Relaxed crystal structures

LaCu3O6 (P4/mmm), relaxed in r2SCAN:
{"group": "P4/mmm", "cell": {"a": 5.39, "c": 3.873}, "sites": [["La", "1a", 0, 0, 0], ["Cu", "1d", 0.5, 0.5, 0.5], ["Cu", "2e", 0, 0.5, 0.5], ["O", "2f", 0, 0.5, 0], ["O", "4k", 0.2496, 0.2496, 0.5]]}

LaCu3O6 (I41/a), relaxed in r2SCAN:
{"group": "I4_1/a", "origin": 2, "cell": {"a": 5.904, "c": 28.286}, "sites": [["La", "8e", 0, 0.25, 0.453], ["Cu", "8c", 0, 0, 0], ["Cu", "16f", -0.0112, -0.0009, 0.3332], ["O", "16f", 0.2712, 0.0999, 0.9754], ["O", "16f", 0.2495, 0.1054, 0.307], ["O", "16f", 0.2638, 0.1261, 0.6407]]}

LaCu3O6 (R-3), relaxed in r2SCAN:
{"group": "R-3", "cell": {"a": 10.633, "c": 3.453}, "sites": [["La", "3a", 0, 0, 0], ["Cu", "9e", 0.5, 0, 0], ["O", "18f", 0.1905, 0.2154, 0.6848]]}

LaCu3O6 (C2/c), relaxed in r2SCAN:
{"group": "C2/c", "cell": {"a": 8.374, "b": 9.354, "c": 13.238, "beta": 107.77}, "sites": [["La", "8f", 0.668, 0.1226, 0.0983], ["Cu", "4a", 0, 0, 0], ["Cu", "4c", 0.25, 0.25, 0], ["Cu", "8f", 0.3234, -0.0074, 0.1623], ["Cu", "8f", 0.0697, 0.2418, 0.1621], ["O", "8f", 0.9721, 0.0684, 0.1216], ["O", "8f", 0.6568, 0.072, 0.4623], ["O", "8f", 0.3407, 0.0813, 0.7928], ["O", "8f", 0.0364, 0.1821, 0.9622], ["O", "8f", 0.7204, 0.1656, 0.2882], ["O", "8f", 0.3604, 0.1787, 0.6062]]}

LaCu3O6 (Cccm), relaxed in r2SCAN:
{"group": "Cccm", "cell": {"a": 7.994, "b": 6.164, "c": 11.263}, "sites": [["La", "4a", 0, 0, 0.25], ["Cu", "4f", 0.25, 0.75, 0], ["Cu", "8l", 0.0863, 0.2702, 0], ["O", "8k", 0.25, 0.25, 0.1113], ["O", "16m", 0.9165, 0.2592, 0.1075]]}

LaCu3O6 (P42/nmc), relaxed in r2SCAN:
{"group": "P4_2/nmc", "origin": 2, "cell": {"a": 7.336, "c": 7.894}, "sites": [["La", "4d", 0.25, 0.25, 0.2262], ["Cu", "2a", 0.75, 0.25, 0.75], ["Cu", "2b", 0.75, 0.25, 0.25], ["Cu", "8e", 0, 0, 0], ["O", "8g", 0.25, 0.0594, 0.9686], ["O", "8g", 0.25, 0.557, 0.5825], ["O", "8f", 0.4315, 0.5685, 0.25]]}

LaCu3O6 (C2/m), relaxed in r2SCAN:
{"group": "C2/m", "cell": {"a": 11.851, "b": 6.755, "c": 3.917, "beta": 126.34}, "sites": [["La", "2a", 0, 0, 0], ["Cu", "2b", 0, 0.5, 0], ["Cu", "4e", 0.25, 0.25, 0], ["O", "4i", 0.8325, 0, 0.1924], ["O", "8j", 0.1201, 0.3038, 0.0946]]}

LaCu3O6 (C2/m), relaxed in r2SCAN:
{"group": "C2/m", "cell": {"a": 11.726, "b": 6.728, "c": 8.407, "beta": 132.82}, "sites": [["La", "4i", 0.0837, 0, 0.3387], ["Cu", "4i", 0.4727, 0, 0.78], ["Cu", "8j", 0.2325, 0.2511, 0.7978], ["O", "4i", 0.1422, 0, 0.7007], ["O", "4i", 0.182, 0, 0.1384], ["O", "8j", 0.0953, 0.2994, 0.8303], ["O", "8j", 0.1669, 0.3086, 0.294]]}

LaCu3O6 (R3m), relaxed in r2SCAN:
{"group": "R3m", "cell": {"a": 6.789, "c": 9.785}, "sites": [["La", "3a", 0, 0, 0.062], ["Cu", "9b", 0.501, 0.499, -0.0047], ["O", "9b", 0.2036, 0.7964, 0.9556], ["O", "9b", 0.801, 0.199, 0.0032]]}

LaCu3O6 (R-3m), relaxed in r2SCAN:
{"group": "R-3m", "cell": {"a": 6.707, "c": 21.71}, "sites": [["La", "6c", 0, 0, 0.2914], ["Cu", "18h", 0.5021, 0.4979, 0.25], ["O", "18h", 0.2062, 0.7938, 0.2732], ["O", "18h", 0.8041, 0.1959, 0.2379]]}

LaCu3O6 (P-3m1), relaxed in r2SCAN:
{"group": "P-3m1", "cell": {"a": 6.716, "c": 6.528}, "sites": [["La", "2d", "1/3", "2/3", 0.37], ["Cu", "6i", 0.8342, 0.1658, 0.2139], ["O", "6i", 0.1403, 0.8597, 0.1813], ["O", "6i", 0.5396, 0.4604, 0.2974]]}

LaCu3O6 (P-1), relaxed in r2SCAN:
{"group": "P-1", "cell": {"a": 3.502, "b": 6.193, "c": 10.424, "alpha": 89.77, "beta": 90.15, "gamma": 101.2}, "sites": [["La", "2i", 0.1034, 0.7299, 0.2464], ["Cu", "1a", 0, 0, 0], ["Cu", "1b", 0, 0, 0.5], ["Cu", "1e", 0.5, 0.5, 0], ["Cu", "1h", 0.5, 0.5, 0.5], ["Cu", "2i", 0.24, 0.7729, 0.7409], ["O", "2i", 0.0396, 0.2951, 0.9827], ["O", "2i", 0.1352, 0.5766, 0.6099], ["O", "2i", 0.1301, 0.0933, 0.3373], ["O", "2i", 0.3195, 1.0054, 0.8571], ["O", "2i", 0.3772, 0.2197, 0.5753], ["O", "2i", 0.4833, 0.5515, 0.8233]]}

LaCu3O6 (P-1), relaxed in r2SCAN:
{"group": "P-1", "cell": {"a": 5.907, "b": 6.328, "c": 15.031, "alpha": 85.08, "beta": 89.77, "gamma": 118}, "sites": [["La", "2i", 0.3346, 0.667, 0.0547], ["La", "2i", 0.0123, -0.0062, 0.3698], ["Cu", "1a", 0, 0, 0], ["Cu", "2i", 0.6947, 0.3297, 0.3334], ["Cu", "2i", 0.8381, 0.6726, 0.1653], ["Cu", "1f", 0.5, 0, 0.5], ["Cu", "2i", 0.3501, 0.1674, 0.1663], ["Cu", "1g", 0, 0.5, 0.5], ["Cu", "2i", 0.8487, 0.1788, 0.1629], ["Cu", "1h", 0.5, 0.5, 0.5], ["O", "2i", 0.2901, 0.0385, 0.0575], ["O", "2i", 0.9527, 0.339, 0.4004], ["O", "2i", 0.5849, 0.6974, 0.7286], ["O", "2i", 0.6875, 0.8621, 0.1432], ["O", "2i", 0.3188, 0.1726, 0.4906], ["O", "2i", 0.9903, 0.5025, 0.8227], ["O", "2i", 0.9905, 0.2575, 0.0463], ["O", "2i", 0.6818, 0.5633, 0.3933], ["O", "2i", 0.2854, 0.9025, 0.7247], ["O", "2i", 0.092, 0.8979, 0.2248], ["O", "2i", 0.7549, 0.2224, 0.5617], ["O", "2i", 0.4117, 0.5527, 0.8993]]}

LaCu3O6 (P21/m), relaxed in r2SCAN:
{"group": "P2_1/m", "cell": {"a": 3.651, "b": 6.33, "c": 10.459, "beta": 90.36}, "sites": [["La", "2e", 0.4463, 0.25, 0.2535], ["Cu", "2a", 0, 0, 0], ["Cu", "2c", 0, 0, 0.5], ["Cu", "2e", 0.8605, 0.25, 0.7677], ["O", "2e", 0.2472, 0.25, 0.4785], ["O", "2e", 0.9334, 0.25, 0.0846], ["O", "4f", 0.0335, 0.02, 0.6744], ["O", "4f", 0.3366, 0.5598, 0.1238]]}

LaCu3O6 (P31m), relaxed in r2SCAN:
{"group": "P31m", "cell": {"a": 10.63, "c": 3.656}, "sites": [["La", "1a", 0, 0, 0], ["La", "2b", "1/3", "2/3", 0.0956], ["Cu", "3c", 0.4726, 0, 0.4206], ["Cu", "6d", 0.1552, 0.8204, 0.5572], ["O", "3c", 0.1649, 0, 0.5172], ["O", "3c", 0.7638, 0, 0.8625], ["O", "6d", 0.1314, 0.4311, 0.2263], ["O", "6d", 0.1505, 0.6444, 0.598]]}

YCu3O6 (P31m), relaxed in r2SCAN:
{"group": "P31m", "cell": {"a": 10.406, "c": 3.4}, "sites": [["Y", "1a", 0, 0, 0], ["Y", "2b", "1/3", "2/3", 0.1309], ["Cu", "3c", 0.4714, 0, 0.423], ["Cu", "6d", 0.1555, 0.8202, 0.5725], ["O", "3c", 0.1586, 0, 0.5107], ["O", "3c", 0.7661, 0, 0.912], ["O", "6d", 0.1348, 0.4329, 0.201], ["O", "6d", 0.1563, 0.6432, 0.6286]]}

LaCu3O6 (P21/c), relaxed in r2SCAN:
{"group": "P2_1/c", "cell": {"a": 3.736, "b": 10.707, "c": 12.082, "beta": 91.86}, "sites": [["La", "4e", 0.4618, 0.2464, 0.1147], ["Cu", "2a", 0, 0, 0], ["Cu", "2c", 0, 0, 0.5], ["Cu", "4e", 0.0265, 0.7311, 0.1309], ["Cu", "4e", 0.1768, 0.5196, 0.7369], ["O", "4e", 0.0014, 0.6398, 0.2571], ["O", "4e", 0.0217, 0.5859, 0.8687], ["O", "4e", 0.057, 0.6721, 0.5048], ["O", "4e", 0.2756, 0.1264, 0.4469], ["O", "4e", 0.3531, 0.0245, 0.1047], ["O", "4e", 0.3548, 0.6734, 0.7072]]}

LaCu3O6 (P21/c), relaxed in r2SCAN:
{"group": "P2_1/c", "cell": {"a": 3.675, "b": 12.168, "c": 10.72, "beta": 90.08}, "sites": [["La", "4e", 0.4539, 0.8848, 0.253], ["Cu", "2a", 0, 0, 0], ["Cu", "2c", 0, 0, 0.5], ["Cu", "4e", 0.1392, 0.7347, 0.0196], ["Cu", "4e", 0.0014, 0.1316, 0.2309], ["O", "4e", 0.3422, 0.8948, 0.4761], ["O", "4e", 0.3247, 0.7056, 0.1729], ["O", "4e", 0.293, 0.0522, 0.1254], ["O", "4e", 0.9719, 0.8676, 0.0844], ["O", "4e", 0.9544, 0.7576, 0.3603], ["O", "4e", 0.9615, 0.0063, 0.3275]]}

LaCu3O6 (P21/m), relaxed in r2SCAN:
{"group": "P2_1/m", "cell": {"a": 3.693, "b": 6.313, "c": 10.406, "beta": 93.16}, "sites": [["La", "2e", 0.4892, 0.25, 0.2528], ["Cu", "2a", 0, 0, 0], ["Cu", "2c", 0, 0, 0.5], ["Cu", "2e", 0.8254, 0.25, 0.7658], ["O", "2e", 0.7496, 0.25, 0.4777], ["O", "2e", 0.9367, 0.25, 0.0849], ["O", "4f", 0.9888, 0.0186, 0.6748], ["O", "4f", 0.3527, 0.559, 0.1243]]}
